Relaxed surfaces of Tb2S3 (Pnma)

Miller indices refer to the conventional cell with roughly a = 7.3 Å, b = 3.9 Å, c = 15.2 Å. A slab's termination, or an adsorbate's site, needn't be the most stable one. Unless it was free, the lattice is the bulk crystal's, which may come from another functional.

A (100) slab (24 S and 16 Tb atoms), relaxed in r2SCAN:
40
Lattice="3.901 0 0 0 15.2266 0 0 0 29.8872" pbc="T T F"
S 0.975 9.758 7.866
S 2.926 14.151 8.379
S 0.975 3.067 8.573
Tb 0.975 12.228 8.952
Tb 2.926 8.511 9.261
Tb 0.975 0.625 9.606
S 0.975 6.494 9.685
Tb 2.926 4.271 9.971
S 2.926 11.022 10.432
S 2.926 1.578 11.237
S 0.975 13.595 11.462
S 2.926 8.492 12.122
S 0.975 4.342 12.234
Tb 0.975 10.661 12.454
Tb 2.926 14.55 13.072
Tb 0.975 6.896 13.193
Tb 2.926 3.143 13.79
S 0.975 1.051 14.015
S 2.926 11.85 13.951
S 2.926 5.997 14.87
S 0.975 9.23 15.017
S 0.975 3.377 15.936
S 2.926 14.175 15.872
Tb 0.975 12.083 16.098
Tb 2.926 8.331 16.694
Tb 0.975 0.676 16.815
Tb 2.926 4.566 17.434
S 2.926 10.884 17.653
S 0.975 6.735 17.766
S 2.926 1.632 18.425
S 0.975 13.649 18.651
S 0.975 4.204 19.455
Tb 0.975 10.955 19.916
S 2.926 8.733 20.202
Tb 2.926 14.602 20.282
Tb 0.975 6.716 20.626
Tb 2.926 2.998 20.935
S 2.926 12.16 21.314
S 0.975 1.075 21.509
S 2.926 5.469 22.022

A (101) slab (24 S and 16 Tb atoms), relaxed in r2SCAN:
40
Lattice="3.901 0 0 0 16.8989 0 0 0 29.4446" pbc="T T F"
Tb 0.975 8.222 8.293
S 2.926 6.269 8.408
S 2.926 10.059 8.366
S 2.926 13.255 9.246
Tb 0.975 15.056 10.019
Tb 0.975 11.387 10.164
Tb 0.975 5.361 10.308
S 0.975 2.791 10.389
S 2.926 16.686 10.711
S 0.975 8.307 10.881
S 2.926 5.396 12.136
S 2.926 10.956 12.13
Tb 2.926 2.373 12.183
S 0.975 13.842 12.318
Tb 2.926 8.194 12.779
S 0.975 0.541 13.398
Tb 2.926 15.512 13.385
S 0.975 3.485 14.234
Tb 0.975 11.774 14.239
S 0.975 7.096 14.406
S 2.926 9.803 15.039
Tb 2.926 5.125 15.205
S 2.926 13.414 15.211
S 2.926 16.358 16.046
Tb 0.975 1.387 16.06
Tb 0.975 8.705 16.666
S 2.926 3.057 17.127
S 0.975 5.943 17.314
S 0.975 11.503 17.309
Tb 0.975 14.526 17.262
S 2.926 8.592 18.564
S 0.975 0.213 18.733
Tb 2.926 11.538 19.137
S 2.926 14.108 19.055
Tb 2.926 5.512 19.28
Tb 2.926 1.843 19.426
S 0.975 3.644 20.199
S 0.975 10.63 21.036
S 0.975 6.84 21.079
Tb 2.926 8.677 21.152
